Relaxed surfaces of V2H (C222)

Miller indices refer to the conventional cell with roughly a = 4.3 Å, b = 3.1 Å, c = 4.3 Å. A slab's termination, or an adsorbate's site, needn't be the most stable one. Unless it was free, the lattice is the bulk crystal's, which may come from another functional.

A (001) slab (8 H and 16 V atoms), relaxed in PBEsol with the first 14 atoms held:
24
Lattice="2.6434 0 0 -0.8344 4.9677 0 0 0 31.9053" pbc="T T F"
H 0 0 11.616
H 0.904 2.484 11.616
V 0.452 1.242 12.79
V 1.357 3.726 12.79
V 1.322 0 14.779
V -0.417 2.484 14.779
H 0 0 15.953
H 0.904 2.484 15.953
V 0.452 1.242 17.126
V 1.357 3.726 17.126
V 1.322 0 19.115
V -0.417 2.484 19.115
H 0 0 20.289
H 0.904 2.484 20.289
H 0.002 4.631 7.505
V 0.506 1.245 8.502
V 1.316 3.753 8.496
V 1.327 0.009 10.427
V 2.225 2.49 10.449
V 0.438 1.243 21.477
V 1.346 3.73 21.458
V 1.267 0.015 23.404
V -0.402 2.463 23.407
H 0.916 1.583 24.406

A (001) slab (4 H and 8 V atoms), relaxed in PBEsol with the first 6 atoms held:
12
Lattice="2.6434 0 0 -0.9045 2.4838 0 0 0 30.7317" pbc="T T F"
H 0 0 11.616
V 1.322 0 12.79
V -0.452 1.242 14.779
H 0 0 15.953
V 1.322 0 17.126
V -0.452 1.242 19.115
H 0.013 0.904 7.504
V 0.385 2.483 8.467
V 2.175 1.24 10.439
H 0.027 0.015 20.293
V 0.438 2.469 21.471
V -0.435 1.223 23.372

A (111) slab (7 H and 14 V atoms), relaxed in PBEsol with the first 9 atoms held:
21
Lattice="2.6434 0 0 0.9045 4.9973 0 0 0 28.0751" pbc="T T F"
V 2.156 4.038 11.591
V 0.382 1.695 11.68
H 2.573 0.059 12.174
V 1.252 2.803 13.746
V 2.121 0.46 13.835
H 2.573 3.822 14.329
V 0.347 1.569 15.901
V 2.121 4.223 15.99
H 1.669 2.587 16.485
H 0.856 3.169 6.494
V 0.461 1.603 7.476
V 2.171 4.073 7.472
V 2.172 0.294 9.445
V 1.313 2.893 9.448
H 0.865 1.279 10.057
V 2.085 0.347 18.093
V 1.246 3.011 18.149
H 0.728 1.413 18.552
V 2.152 4.219 20.132
V 0.346 1.756 20.206
H 2.566 0.146 21.096

A (110) slab (12 H and 24 V atoms), relaxed in PBEsol:
36
Lattice="2.6434 0 0 0 8.6726 0 0 0 29.463" pbc="T T F"
H 2.56 7.906 7.324
V 0.123 1.105 7.712
H 2.504 4.402 8.173
V 1.229 7.67 8.6
V 1.195 3.206 8.707
V 2.259 5.52 9.66
V 2.098 1.118 9.858
H 1.696 4.425 10.923
V 0.386 3.245 11.017
V 0.459 7.527 10.963
H 1.81 8.637 11.266
V 1.317 5.564 12.216
V 1.263 1.253 12.293
V 2.145 3.241 13.49
H 0.818 4.413 13.451
V 2.187 7.567 13.472
H 0.871 0.068 13.558
V 0.398 5.592 14.702
V 0.366 1.256 14.761
H 2.537 4.405 15.905
H 2.59 0.077 16.012
V 1.221 3.23 15.991
V 1.263 7.577 15.973
V 2.091 1.228 17.247
V 2.144 5.59 17.17
H 1.597 4.3 18.197
V 0.379 7.581 18.446
H 1.711 0.089 18.54
V 0.305 3.19 18.5
V 1.31 5.454 19.605
V 1.149 1.183 19.803
V 2.213 7.542 20.756
V 2.179 3.334 20.863
H 0.904 0.066 21.29
V 0.642 5.441 21.751
H 0.848 3.57 22.139

A (112) slab (10 H and 20 V atoms), relaxed in PBEsol with the first 12 atoms held:
30
Lattice="2.6434 0 0 -0.8344 6.5941 0 0 0 30.0099" pbc="T T F"
H 1.739 0.98 12.18
V 2.191 2.688 12.248
V 1.322 4.931 12.929
H 0 5.703 13.814
V 1.287 0.817 13.881
V 0.417 3.06 14.563
H 1.739 3.832 15.447
V -0.452 5.539 15.514
V 2.156 1.189 16.196
H 0.834 1.961 17.08
V 1.287 3.668 17.148
V 0.417 5.912 17.83
H 1.879 0.619 7.188
H 1.047 5.088 7.566
V 0.53 1.824 7.659
V -0.269 4.038 8.298
V 1.34 6.394 8.865
V 1.321 2.097 9.767
H 0.009 2.909 10.578
V 0.474 4.593 10.563
V 0.419 0.204 11.297
H 2.577 0.118 18.69
V 0.389 1.814 18.775
V -0.494 4.017 19.481
H 0.795 4.874 20.266
V 1.288 6.546 20.397
V 1.286 2.267 21.174
V 0.328 4.621 21.915
H -0.027 2.75 22.39
V 0.234 0.269 22.488
